Relaxed structures from a DFT study of Si substituting for Al at the Σ5 (310)[001] symmetric tilt grain boundary in L12 Al3Sc

They can include metastable forms and reference structures, such as a clean host or a free molecule. Learned potentials proposed many of the starting structures, and made any amorphous part.

A periodic cell (Al131Sc44Si), relaxed in r2SCAN with the first 24 atoms held:
176
Lattice="8.1732 0 0 4.0866 12.923 0 0 0 29.1493" pbc="T T T"
Al 3.065 8.679 0.652
Al 7.152 8.679 0.652
Al 3.065 2.18 0.864
Al 7.152 2.18 0.864
Al 1.022 0.281 1.239
Al 5.108 0.281 1.239
Al 5.108 6.674 1.205
Al 9.195 6.674 1.205
Al 3.065 4.714 1.862
Al 7.152 4.714 1.862
Sc 7.152 11.267 1.947
Sc 11.238 11.267 1.947
Al 3.065 8.885 27.265
Al 7.152 8.885 27.265
Al 3.065 2.257 27.366
Al 7.152 2.257 27.366
Sc 5.108 10.694 28.375
Sc 9.195 10.694 28.375
Al 7.152 12.734 28.604
Al 11.238 12.734 28.604
Sc 5.108 3.984 28.725
Sc 9.195 3.984 28.725
Al 3.065 6.12 28.768
Al 7.152 6.12 28.768
Al 5.108 9.313 2.432
Al 9.194 9.314 2.433
Al 1.022 2.921 2.504
Al 5.108 2.921 2.504
Sc 3.065 7.361 3.217
Sc 7.152 7.361 3.217
Al 3.065 0.923 3.256
Al 7.152 0.923 3.256
Al 5.108 5.433 3.852
Al 9.194 5.433 3.852
Al 5.107 11.911 3.851
Al 9.194 11.911 3.852
Sc 3.065 3.523 4.537
Sc 7.152 3.523 4.537
Al 7.151 9.954 4.49
Al 11.237 9.953 4.49
Al 5.107 8.02 5.148
Al 9.194 8.02 5.148
Al 1.021 1.57 5.153
Al 5.108 1.569 5.153
Al 3.063 6.088 5.815
Al 7.15 6.088 5.814
Sc 7.15 12.549 5.79
Sc 11.237 12.549 5.79
Al 5.107 10.604 6.438
Al 9.194 10.604 6.438
Al 5.107 4.157 6.469
Al 9.193 4.157 6.469
Al 3.063 2.209 7.109
Al 7.15 2.21 7.109
Sc 3.063 8.663 7.11
Sc 7.149 8.663 7.11
Al 1.02 0.274 7.735
Al 5.106 0.274 7.735
Al 5.106 6.729 7.745
Al 9.193 6.729 7.745
Sc 3.062 4.793 8.42
Sc 7.148 4.793 8.419
Al 7.149 11.252 8.372
Al 11.236 11.252 8.371
Al 5.106 9.301 9.047
Al 9.192 9.301 9.047
Al 1.018 2.852 9.066
Al 5.105 2.852 9.066
Sc 3.062 0.899 9.678
Sc 7.149 0.897 9.675
Al 3.062 7.367 9.745
Al 7.149 7.367 9.745
Al 5.105 11.906 10.306
Al 9.192 11.906 10.306
Al 5.104 5.474 10.359
Al 9.191 5.474 10.359
Sc 7.149 9.969 10.917
Sc 11.235 9.967 10.916
Al 3.061 3.446 11.006
Al 7.148 3.442 11.008
Al 1.017 1.521 11.653
Al 5.109 1.521 11.653
Al 5.106 8.068 11.762
Al 9.191 8.068 11.762
Al 7.149 12.487 12.331
Al 11.235 12.49 12.331
Sc 3.062 6.024 12.368
Sc 7.149 6.022 12.368
Al 5.107 4.038 12.673
Al 9.189 4.039 12.673
Al 5.105 10.674 12.798
Al 9.192 10.674 12.797
Sc 3.062 2.24 13.773
Sc 7.149 2.245 13.806
Al 1.02 0.206 14.05
Al 5.106 0.205 14.05
Sc 3.062 8.938 14.149
Al 5.111 6.816 14.182
Al 9.188 6.815 14.182
Sc 7.149 8.936 14.157
Al 5.105 4.27 15.2
Al 9.199 4.269 15.2
Al 5.099 10.738 15.442
Al 9.197 10.739 15.442
Al 3.065 6.269 15.752
Al 7.151 6.258 15.786
Al 7.151 12.639 15.821
Al 11.239 12.705 15.835
Al 5.11 8.196 16.438
Al 9.193 8.195 16.438
Sc 1.09 1.724 16.538
Sc 5.041 1.724 16.538
Si 3.064 3.648 16.924
Al 7.151 3.61 16.998
Al 7.149 9.996 17.071
Al 11.237 10.012 17.07
Sc 5.056 5.513 17.782
Sc 9.246 5.513 17.782
Al 5.103 12.02 17.817
Al 9.2 12.019 17.818
Al 7.152 1.031 18.412
Al 3.064 7.489 18.421
Al 7.151 7.466 18.41
Al 3.065 1.008 18.452
Al 1.014 2.964 19.095
Al 5.119 2.965 19.095
Sc 5.107 9.403 19.101
Sc 9.193 9.404 19.101
Al 7.151 4.905 19.717
Al 7.15 11.355 19.716
Al 11.237 11.359 19.714
Al 3.064 4.912 19.759
Sc 1.02 0.374 20.363
Sc 5.112 0.374 20.363
Al 5.111 6.834 20.381
Al 9.193 6.834 20.381
Al 3.065 2.319 21.023
Al 7.151 2.323 21.014
Al 3.064 8.768 21.037
Al 7.151 8.764 21.035
Sc 5.11 4.266 21.687
Sc 9.194 4.266 21.688
Al 5.108 10.714 21.678
Al 9.195 10.714 21.678
Al 3.065 6.203 22.317
Al 7.151 6.201 22.312
Al 7.152 12.648 22.308
Al 11.239 12.651 22.306
Al 1.023 1.674 22.948
Al 5.107 1.675 22.948
Sc 5.11 8.136 22.991
Sc 9.194 8.136 22.991
Al 3.066 3.626 23.622
Al 7.152 3.627 23.619
Al 7.152 10.075 23.638
Al 11.239 10.074 23.638
Sc 5.109 12.027 24.248
Sc 9.196 12.027 24.248
Al 5.108 5.563 24.317
Al 9.196 5.564 24.317
Al 3.066 1.022 24.878
Al 7.152 1.021 24.879
Al 3.067 7.459 24.937
Al 7.153 7.458 24.937
Sc 1.021 2.964 25.486
Sc 5.109 2.964 25.486
Al 5.108 9.483 25.588
Al 9.194 9.483 25.588
Al 7.151 11.4 26.225
Al 11.238 11.4 26.225
Al 3.066 4.86 26.34
Al 7.152 4.859 26.342
Al 1.022 0.444 26.896
Al 5.108 0.444 26.896
Sc 5.108 6.899 26.941
Sc 9.195 6.898 26.94

A periodic cell (Al131Sc44Si), relaxed in r2SCAN with the first 24 atoms held:
176
Lattice="8.1732 0 0 4.0866 12.923 0 0 0 29.1493" pbc="T T T"
Al 3.065 8.679 0.652
Al 7.152 8.679 0.652
Al 3.065 2.18 0.864
Al 7.152 2.18 0.864
Al 1.022 0.281 1.239
Al 5.108 0.281 1.239
Al 5.108 6.674 1.205
Al 9.195 6.674 1.205
Al 3.065 4.714 1.862
Al 7.152 4.714 1.862
Sc 7.152 11.267 1.947
Sc 11.238 11.267 1.947
Al 3.065 8.885 27.265
Al 7.152 8.885 27.265
Al 3.065 2.257 27.366
Al 7.152 2.257 27.366
Sc 5.108 10.694 28.375
Sc 9.195 10.694 28.375
Al 7.152 12.734 28.604
Al 11.238 12.734 28.604
Sc 5.108 3.984 28.725
Sc 9.195 3.984 28.725
Al 3.065 6.12 28.768
Al 7.152 6.12 28.768
Al 5.108 9.316 2.433
Al 9.194 9.317 2.433
Al 1.022 2.924 2.506
Al 5.108 2.924 2.506
Sc 3.065 7.366 3.218
Sc 7.152 7.366 3.218
Al 3.065 0.929 3.258
Al 7.151 0.929 3.258
Al 5.108 5.438 3.854
Al 9.194 5.439 3.853
Al 5.107 11.921 3.853
Al 9.194 11.921 3.853
Sc 3.065 3.53 4.542
Sc 7.152 3.53 4.542
Al 7.149 9.964 4.49
Al 11.237 9.964 4.49
Al 5.107 8.03 5.147
Al 9.194 8.03 5.147
Al 1.021 1.58 5.157
Al 5.108 1.58 5.159
Al 3.062 6.098 5.817
Al 7.151 6.098 5.817
Sc 7.149 12.564 5.795
Sc 11.237 12.563 5.794
Al 5.107 10.62 6.439
Al 9.194 10.621 6.44
Al 5.107 4.169 6.477
Al 9.194 4.168 6.476
Al 3.065 2.224 7.12
Al 7.148 2.224 7.12
Sc 3.062 8.682 7.103
Sc 7.15 8.682 7.103
Al 1.019 0.293 7.746
Al 5.106 0.295 7.745
Al 5.106 6.745 7.739
Al 9.192 6.745 7.743
Sc 3.059 4.806 8.432
Sc 7.151 4.806 8.432
Al 7.149 11.274 8.376
Al 11.235 11.274 8.376
Al 5.105 9.324 9.039
Al 9.192 9.32 9.043
Al 1.018 2.87 9.078
Al 5.105 2.872 9.084
Sc 3.058 0.926 9.694
Sc 7.153 0.926 9.694
Al 3.064 7.393 9.723
Al 7.147 7.393 9.722
Al 5.104 5.49 10.349
Al 5.105 11.927 10.319
Al 9.192 11.929 10.312
Al 9.191 5.494 10.361
Sc 7.149 9.982 10.913
Sc 11.235 9.982 10.913
Al 3.046 3.473 11.046
Al 7.164 3.473 11.046
Al 1.019 1.572 11.69
Al 5.106 1.552 11.671
Al 5.105 8.095 11.75
Al 9.192 8.09 11.764
Sc 3.074 6.075 12.317
Sc 7.137 6.076 12.317
Al 7.148 12.501 12.332
Al 11.236 12.501 12.331
Al 5.106 4.078 12.697
Al 9.191 4.132 12.799
Al 5.105 10.672 12.799
Al 9.192 10.684 12.795
Sc 3.055 2.261 13.833
Sc 7.156 2.26 13.833
Al 1.019 0.191 14.044
Al 5.106 0.201 14.042
Sc 3.04 8.895 14.14
Sc 7.171 8.895 14.14
Al 9.194 6.686 14.176
Al 5.107 6.777 14.165
Al 5.109 4.209 15.236
Si 9.198 4.114 15.306
Al 5.105 10.712 15.438
Al 9.192 10.713 15.438
Al 3.082 6.22 15.767
Al 7.134 6.221 15.767
Al 7.151 12.631 15.815
Al 11.238 12.631 15.817
Al 5.107 8.169 16.426
Al 9.196 8.162 16.413
Sc 1.023 1.64 16.537
Sc 5.108 1.631 16.535
Al 3.065 3.577 16.998
Al 7.152 3.577 16.995
Al 7.149 9.965 17.066
Al 11.236 9.966 17.067
Sc 9.195 5.516 17.748
Sc 5.108 5.529 17.784
Al 5.108 11.977 17.826
Al 9.195 11.974 17.825
Al 3.065 0.991 18.43
Al 7.153 0.991 18.43
Al 3.062 7.461 18.414
Al 7.154 7.461 18.414
Al 1.023 2.946 19.075
Al 5.109 2.948 19.071
Sc 5.107 9.378 19.101
Sc 9.194 9.376 19.096
Al 3.06 4.886 19.718
Al 7.155 4.885 19.717
Al 7.15 11.331 19.722
Al 11.238 11.331 19.723
Sc 1.023 0.353 20.363
Sc 5.109 0.354 20.36
Al 5.109 6.817 20.38
Al 9.195 6.812 20.372
Al 3.064 2.305 21.012
Al 7.152 2.305 21.012
Al 3.064 8.749 21.035
Al 7.152 8.749 21.035
Sc 9.195 4.249 21.681
Sc 5.109 4.25 21.681
Al 5.108 10.696 21.679
Al 9.195 10.695 21.677
Al 3.064 6.185 22.312
Al 7.153 6.185 22.312
Al 7.153 12.635 22.305
Al 11.239 12.635 22.305
Al 1.022 1.662 22.943
Al 5.109 1.662 22.943
Sc 5.109 8.12 22.99
Sc 9.196 8.12 22.99
Al 3.066 3.615 23.616
Al 7.152 3.615 23.616
Al 7.153 10.061 23.638
Al 11.239 10.061 23.638
Sc 5.109 12.017 24.246
Sc 9.196 12.017 24.245
Al 5.108 5.552 24.315
Al 9.195 5.552 24.313
Al 3.066 1.013 24.877
Al 7.153 1.013 24.877
Al 3.067 7.449 24.937
Al 7.153 7.449 24.937
Sc 1.022 2.957 25.483
Sc 5.109 2.956 25.483
Al 5.108 9.475 25.587
Al 9.195 9.475 25.587
Al 7.151 11.396 26.224
Al 11.237 11.396 26.224
Al 3.065 4.854 26.34
Al 7.152 4.854 26.34
Al 1.022 0.439 26.894
Al 5.108 0.44 26.894
Sc 5.108 6.893 26.94
Sc 9.195 6.893 26.939

A slab (Al131Sc44Si), relaxed in r2SCAN with the first 24 atoms held:
176
Lattice="8.1732 0 0 4.0866 12.923 0 0 0 42.1" pbc="T T F"
Al 3.065 2.261 19.645
Al 7.152 2.261 19.645
Al 3.065 8.894 19.55
Al 7.152 8.894 19.55
Sc 5.108 10.706 20.662
Sc 9.195 10.706 20.662
Al 7.152 12.741 20.888
Al 11.238 12.741 20.888
Sc 5.108 3.992 20.997
Sc 9.195 3.992 20.997
Al 3.065 6.126 21.046
Al 7.152 6.126 21.046
Al 3.065 8.679 22.084
Al 7.152 8.679 22.084
Al 3.065 2.187 22.296
Al 7.152 2.187 22.296
Al 5.108 6.667 22.637
Al 9.195 6.667 22.637
Al 1.022 0.276 22.675
Al 5.108 0.276 22.675
Al 3.065 4.716 23.289
Al 7.152 4.716 23.289
Sc 7.152 11.261 23.374
Sc 11.238 11.261 23.374
Al 5.108 6.75 6.494
Al 9.195 6.75 6.494
Sc 3.065 8.952 6.646
Sc 7.151 8.953 6.646
Al 5.104 4.301 7.476
Al 9.192 4.301 7.476
Al 5.11 10.807 7.56
Al 9.197 10.807 7.56
Al 7.153 12.478 8.048
Al 11.239 12.479 8.048
Al 3.066 6.317 8.169
Al 7.153 6.317 8.169
Sc 1.024 1.639 8.607
Sc 5.111 1.639 8.607
Al 5.105 8.257 8.774
Al 9.192 8.257 8.774
Al 3.063 3.64 9.277
Al 7.15 3.641 9.277
Al 7.153 10.037 9.412
Al 11.24 10.037 9.412
Al 5.109 11.982 10.046
Al 9.196 11.982 10.046
Sc 5.109 5.612 10.134
Sc 9.195 5.612 10.134
Al 3.066 1.013 10.6
Al 7.152 1.013 10.6
Al 3.067 7.52 10.751
Al 7.153 7.52 10.751
Al 1.024 2.969 11.285
Al 5.111 2.969 11.285
Sc 5.11 9.421 11.467
Sc 9.196 9.421 11.467
Al 3.066 4.886 12.008
Al 7.153 4.886 12.008
Al 7.153 11.375 11.991
Al 11.24 11.375 11.991
Sc 1.023 0.383 12.595
Sc 5.11 0.383 12.595
Al 5.11 6.839 12.707
Al 9.196 6.839 12.707
Al 3.066 2.325 13.254
Al 7.153 2.325 13.254
Al 3.065 8.787 13.363
Al 7.151 8.787 13.363
Sc 5.11 4.253 13.965
Sc 9.196 4.253 13.965
Al 5.11 10.739 13.974
Al 9.197 10.739 13.974
Al 3.067 6.197 14.622
Al 7.153 6.197 14.622
Al 7.153 12.671 14.57
Al 11.24 12.671 14.57
Al 1.022 1.681 15.208
Al 5.109 1.681 15.208
Sc 5.109 8.146 15.29
Sc 9.196 8.146 15.29
Al 3.066 3.628 15.897
Al 7.153 3.628 15.897
Al 7.153 10.089 15.928
Al 11.239 10.089 15.928
Sc 5.109 12.041 16.53
Sc 9.196 12.041 16.53
Al 5.109 5.565 16.607
Al 9.196 5.565 16.607
Al 3.065 1.032 17.149
Al 7.152 1.032 17.149
Al 3.065 7.459 17.228
Al 7.152 7.459 17.227
Sc 1.022 2.965 17.763
Sc 5.109 2.965 17.763
Al 5.109 9.494 17.877
Al 9.196 9.494 17.877
Al 7.153 11.413 18.507
Al 11.239 11.413 18.507
Al 3.066 4.865 18.621
Al 7.153 4.865 18.621
Al 1.022 0.453 19.176
Al 5.109 0.453 19.176
Sc 5.109 6.909 19.226
Sc 9.195 6.909 19.226
Al 1.021 2.922 23.929
Al 5.107 2.923 23.928
Al 5.109 9.308 23.865
Al 9.196 9.308 23.865
Sc 3.065 7.354 24.645
Sc 7.151 7.354 24.645
Al 3.064 0.915 24.685
Al 7.151 0.915 24.685
Al 5.108 5.431 25.287
Al 9.194 5.431 25.288
Al 5.109 11.903 25.281
Al 9.196 11.903 25.281
Al 7.153 9.945 25.921
Al 11.238 9.945 25.921
Sc 3.064 3.517 25.956
Sc 7.149 3.517 25.955
Al 1.021 1.566 26.583
Al 5.107 1.566 26.584
Al 5.109 8.013 26.579
Al 9.195 8.012 26.58
Al 3.065 6.081 27.249
Al 7.15 6.081 27.249
Sc 7.153 12.54 27.22
Sc 11.238 12.541 27.22
Al 5.107 4.149 27.901
Al 9.194 4.149 27.9
Al 5.108 10.598 27.873
Al 9.195 10.596 27.873
Al 3.064 2.211 28.536
Al 7.15 2.211 28.536
Sc 3.066 8.656 28.539
Sc 7.151 8.656 28.539
Al 1.022 0.277 29.164
Al 5.109 0.277 29.162
Al 5.108 6.728 29.186
Al 9.195 6.729 29.185
Al 7.153 11.25 29.817
Al 11.238 11.25 29.817
Sc 3.065 4.793 29.867
Sc 7.151 4.793 29.867
Al 1.022 2.854 30.478
Al 5.109 2.855 30.492
Al 5.108 9.301 30.484
Al 9.194 9.301 30.484
Sc 3.071 0.912 31.103
Sc 7.146 0.912 31.103
Al 3.063 7.377 31.19
Al 7.154 7.378 31.19
Al 5.109 11.914 31.728
Al 9.196 11.904 31.736
Al 5.109 5.42 31.836
Al 9.196 5.423 31.837
Sc 7.148 9.98 32.391
Sc 11.244 9.98 32.39
Al 3.068 3.471 32.476
Al 7.147 3.471 32.476
Al 1.022 1.534 33.058
Al 5.108 1.522 33.116
Al 5.107 8.021 33.096
Al 9.194 8.032 33.108
Sc 3.072 6.068 33.782
Sc 7.144 6.068 33.782
Al 7.156 12.492 33.825
Al 11.235 12.492 33.825
Al 5.108 4.073 34.318
Al 9.194 4.106 34.298
Al 9.198 10.736 34.276
Al 5.11 10.786 34.258
Sc 3.011 2.151 35.075
Sc 7.204 2.151 35.075
Si 1.02 0.246 35.36
Al 5.107 0.237 35.582

A slab (Al131Sc44Si), relaxed in r2SCAN with the first 24 atoms held:
176
Lattice="8.1732 0 0 4.0866 12.923 0 0 0 42.1" pbc="T T F"
Al 3.065 2.261 19.645
Al 7.152 2.261 19.645
Al 3.065 8.894 19.55
Al 7.152 8.894 19.55
Sc 5.108 10.706 20.662
Sc 9.195 10.706 20.662
Al 7.152 12.741 20.888
Al 11.238 12.741 20.888
Sc 5.108 3.992 20.997
Sc 9.195 3.992 20.997
Al 3.065 6.126 21.046
Al 7.152 6.126 21.046
Al 3.065 8.679 22.084
Al 7.152 8.679 22.084
Al 3.065 2.187 22.296
Al 7.152 2.187 22.296
Al 5.108 6.667 22.637
Al 9.195 6.667 22.637
Al 1.022 0.276 22.675
Al 5.108 0.276 22.675
Al 3.065 4.716 23.289
Al 7.152 4.716 23.289
Sc 7.152 11.261 23.374
Sc 11.238 11.261 23.374
Al 5.109 6.752 6.493
Al 9.195 6.752 6.493
Sc 3.065 8.955 6.644
Sc 7.151 8.955 6.644
Al 5.105 4.303 7.475
Al 9.192 4.303 7.475
Al 5.111 10.809 7.559
Al 9.197 10.809 7.559
Al 7.153 12.48 8.047
Al 11.24 12.48 8.047
Al 3.067 6.319 8.168
Al 7.153 6.319 8.168
Sc 1.025 1.641 8.606
Sc 5.111 1.641 8.606
Al 5.106 8.259 8.773
Al 9.192 8.259 8.773
Al 3.064 3.642 9.276
Al 7.15 3.642 9.276
Al 7.153 10.039 9.411
Al 11.24 10.039 9.411
Al 5.109 11.983 10.046
Al 9.196 11.983 10.046
Sc 5.109 5.614 10.133
Sc 9.196 5.614 10.133
Al 3.066 1.014 10.599
Al 7.153 1.014 10.599
Al 3.067 7.521 10.751
Al 7.153 7.521 10.751
Al 1.025 2.971 11.284
Al 5.111 2.971 11.284
Sc 5.11 9.422 11.466
Sc 9.196 9.422 11.466
Al 3.067 4.887 12.007
Al 7.153 4.887 12.007
Al 7.153 11.376 11.991
Al 11.24 11.376 11.991
Sc 1.023 0.384 12.595
Sc 5.11 0.384 12.595
Al 5.11 6.84 12.706
Al 9.197 6.84 12.706
Al 3.066 2.326 13.253
Al 7.153 2.326 13.253
Al 3.065 8.789 13.363
Al 7.152 8.789 13.363
Sc 5.11 4.254 13.964
Sc 9.196 4.254 13.964
Al 5.11 10.74 13.974
Al 9.197 10.74 13.974
Al 3.067 6.198 14.622
Al 7.153 6.198 14.622
Al 7.153 12.672 14.57
Al 11.24 12.672 14.57
Al 1.023 1.681 15.208
Al 5.109 1.681 15.208
Sc 5.11 8.147 15.29
Sc 9.196 8.146 15.29
Al 3.066 3.629 15.896
Al 7.153 3.629 15.896
Al 7.153 10.09 15.928
Al 11.239 10.09 15.928
Sc 5.109 12.042 16.53
Sc 9.196 12.042 16.53
Al 5.109 5.565 16.607
Al 9.196 5.565 16.607
Al 3.065 1.032 17.148
Al 7.152 1.032 17.148
Al 3.065 7.46 17.227
Al 7.152 7.46 17.227
Sc 1.022 2.966 17.763
Sc 5.109 2.966 17.763
Al 5.109 9.495 17.877
Al 9.196 9.495 17.877
Al 7.153 11.413 18.507
Al 11.239 11.413 18.507
Al 3.066 4.865 18.62
Al 7.153 4.865 18.621
Al 1.022 0.453 19.176
Al 5.109 0.453 19.176
Sc 5.109 6.909 19.227
Sc 9.195 6.909 19.226
Al 1.021 2.922 23.929
Al 5.107 2.922 23.929
Al 5.109 9.309 23.864
Al 9.196 9.309 23.864
Sc 3.065 7.356 24.644
Sc 7.151 7.356 24.644
Al 3.065 0.915 24.686
Al 7.151 0.915 24.686
Al 5.108 5.432 25.285
Al 9.195 5.432 25.284
Al 5.109 11.904 25.282
Al 9.196 11.903 25.282
Al 7.152 9.947 25.921
Al 11.24 9.947 25.921
Sc 3.064 3.517 25.956
Sc 7.15 3.518 25.956
Al 1.021 1.564 26.582
Al 5.108 1.564 26.583
Al 5.109 8.016 26.578
Al 9.195 8.016 26.577
Al 3.064 6.086 27.244
Al 7.151 6.085 27.244
Sc 7.153 12.539 27.224
Sc 11.239 12.539 27.224
Al 5.107 4.149 27.896
Al 9.194 4.151 27.895
Al 5.108 10.596 27.876
Al 9.195 10.597 27.876
Al 3.065 2.209 28.536
Al 7.15 2.209 28.536
Sc 3.066 8.659 28.539
Sc 7.152 8.659 28.539
Al 1.022 0.274 29.167
Al 5.109 0.274 29.169
Al 5.108 6.736 29.182
Al 9.195 6.734 29.173
Al 7.153 11.248 29.824
Al 11.238 11.248 29.824
Sc 3.067 4.798 29.856
Sc 7.15 4.798 29.856
Al 1.022 2.85 30.473
Al 5.109 2.853 30.479
Al 5.108 9.298 30.49
Al 9.195 9.302 30.491
Sc 3.065 0.913 31.109
Sc 7.153 0.913 31.11
Al 3.067 7.378 31.194
Al 7.151 7.379 31.194
Al 5.11 11.905 31.748
Al 9.196 11.914 31.748
Al 5.109 5.436 31.832
Al 9.197 5.421 31.78
Al 3.071 3.471 32.422
Al 7.143 3.471 32.422
Sc 7.152 9.981 32.4
Sc 11.241 9.981 32.4
Al 1.022 1.52 33.072
Al 5.108 1.542 33.108
Al 5.108 8.002 33.121
Al 9.195 8.039 33.117
Sc 2.996 6.013 33.774
Sc 7.221 6.014 33.773
Al 7.16 12.518 33.861
Al 11.232 12.518 33.863
Si 9.195 4.079 34.158
Al 5.108 4.115 34.292
Al 5.111 10.773 34.282
Al 9.197 10.779 34.27
Sc 2.991 2.275 35.03
Sc 7.225 2.276 35.031
Al 1.021 0.257 35.582
Al 5.107 0.327 35.596

A slab (Al131Sc44Si), relaxed in r2SCAN with the first 24 atoms held:
176
Lattice="8.1732 0 0 4.0866 12.923 0 0 0 42.1" pbc="T T F"
Al 3.065 2.261 19.645
Al 7.152 2.261 19.645
Al 3.065 8.894 19.55
Al 7.152 8.894 19.55
Sc 5.108 10.706 20.662
Sc 9.195 10.706 20.662
Al 7.152 12.741 20.888
Al 11.238 12.741 20.888
Sc 5.108 3.992 20.997
Sc 9.195 3.992 20.997
Al 3.065 6.126 21.046
Al 7.152 6.126 21.046
Al 3.065 8.679 22.084
Al 7.152 8.679 22.084
Al 3.065 2.187 22.296
Al 7.152 2.187 22.296
Al 5.108 6.667 22.637
Al 9.195 6.667 22.637
Al 1.022 0.276 22.675
Al 5.108 0.276 22.675
Al 3.065 4.716 23.289
Al 7.152 4.716 23.289
Sc 7.152 11.261 23.374
Sc 11.238 11.261 23.374
Al 5.106 6.71 6.487
Al 9.193 6.652 6.531
Sc 3.041 8.88 6.643
Sc 7.171 8.879 6.644
Al 5.102 4.279 7.487
Al 5.109 10.755 7.547
Al 9.195 10.787 7.539
Si 9.186 4.358 7.652
Al 7.136 12.48 8.031
Al 11.252 12.479 8.032
Al 3.078 6.284 8.189
Al 7.138 6.281 8.189
Sc 5.11 1.632 8.616
Sc 1.024 1.723 8.569
Al 5.103 8.235 8.775
Al 9.191 8.247 8.782
Al 3.07 3.654 9.29
Al 7.141 3.652 9.289
Al 7.149 10.029 9.4
Al 11.24 10.028 9.399
Al 5.109 11.988 10.021
Al 9.195 11.976 10.029
Sc 5.107 5.601 10.15
Sc 9.194 5.603 10.154
Al 3.054 1.01 10.586
Al 7.163 1.01 10.587
Al 3.064 7.516 10.762
Al 7.152 7.516 10.76
Al 1.022 2.961 11.298
Al 5.109 2.959 11.297
Sc 5.109 9.416 11.463
Sc 9.195 9.419 11.463
Al 3.065 4.882 12.022
Al 7.152 4.881 12.021
Al 7.15 11.37 11.981
Al 11.24 11.371 11.982
Sc 1.022 0.373 12.592
Sc 5.109 0.375 12.588
Al 5.109 6.836 12.715
Al 9.195 6.838 12.713
Al 3.064 2.317 13.254
Al 7.154 2.317 13.253
Al 3.065 8.785 13.363
Al 7.15 8.785 13.364
Sc 5.109 4.247 13.967
Sc 9.195 4.25 13.971
Al 5.109 10.735 13.97
Al 9.196 10.735 13.97
Al 3.067 6.194 14.627
Al 7.151 6.194 14.627
Al 7.152 12.665 14.567
Al 11.239 12.665 14.567
Al 1.022 1.675 15.209
Al 5.109 1.674 15.208
Sc 5.108 8.145 15.294
Sc 9.195 8.145 15.296
Al 3.065 3.623 15.898
Al 7.152 3.623 15.898
Al 7.151 10.088 15.928
Al 11.239 10.088 15.928
Sc 5.109 12.038 16.529
Sc 9.195 12.038 16.528
Al 5.108 5.562 16.609
Al 9.195 5.562 16.608
Al 3.065 1.028 17.149
Al 7.151 1.028 17.149
Al 3.065 7.458 17.229
Al 7.151 7.458 17.229
Sc 1.022 2.962 17.763
Sc 5.108 2.962 17.762
Al 5.108 9.493 17.878
Al 9.195 9.493 17.879
Al 7.152 11.412 18.507
Al 11.239 11.412 18.507
Al 3.066 4.863 18.621
Al 7.152 4.863 18.621
Al 1.022 0.451 19.177
Al 5.108 0.451 19.177
Sc 5.108 6.908 19.227
Sc 9.195 6.907 19.225
Al 1.021 2.922 23.929
Al 5.107 2.922 23.929
Al 5.109 9.307 23.863
Al 9.196 9.307 23.863
Sc 3.065 7.352 24.644
Sc 7.151 7.352 24.644
Al 3.064 0.914 24.686
Al 7.151 0.914 24.686
Al 5.107 5.428 25.287
Al 9.194 5.428 25.287
Al 5.109 11.902 25.281
Al 9.195 11.902 25.281
Al 7.152 9.943 25.919
Al 11.239 9.943 25.919
Sc 3.063 3.513 25.958
Sc 7.149 3.513 25.958
Al 1.02 1.562 26.586
Al 5.107 1.562 26.586
Al 5.108 8.01 26.575
Al 9.195 8.009 26.575
Al 3.063 6.076 27.248
Al 7.15 6.076 27.248
Sc 7.152 12.538 27.221
Sc 11.238 12.538 27.221
Al 5.106 4.143 27.903
Al 9.193 4.143 27.903
Al 5.107 10.594 27.868
Al 9.194 10.594 27.868
Al 3.063 2.204 28.544
Al 7.15 2.204 28.544
Sc 3.064 8.651 28.532
Sc 7.151 8.651 28.532
Al 1.022 0.273 29.169
Al 5.108 0.273 29.169
Al 5.107 6.723 29.18
Al 9.194 6.723 29.18
Al 7.151 11.245 29.812
Al 11.238 11.245 29.812
Sc 3.064 4.786 29.866
Sc 7.15 4.786 29.866
Al 1.021 2.845 30.498
Al 5.108 2.845 30.498
Al 5.107 9.296 30.469
Al 9.194 9.296 30.469
Sc 3.064 0.902 31.113
Sc 7.151 0.902 31.113
Al 3.064 7.371 31.181
Al 7.15 7.371 31.181
Al 5.108 11.901 31.742
Al 9.195 11.901 31.742
Al 5.108 5.416 31.833
Al 9.194 5.416 31.833
Sc 7.152 9.968 32.368
Sc 11.238 9.968 32.368
Al 3.063 3.466 32.477
Al 7.15 3.466 32.477
Al 1.021 1.514 33.116
Al 5.108 1.514 33.116
Al 5.106 8.028 33.089
Al 9.193 8.028 33.089
Sc 3.063 6.069 33.778
Sc 7.15 6.069 33.778
Al 7.151 12.47 33.856
Al 11.238 12.47 33.856
Al 5.107 4.096 34.296
Al 9.194 4.096 34.296
Al 5.109 10.719 34.254
Al 9.196 10.719 34.254
Sc 3.064 2.181 35.083
Sc 7.15 2.181 35.083
Al 1.019 0.206 35.592
Al 5.106 0.206 35.592
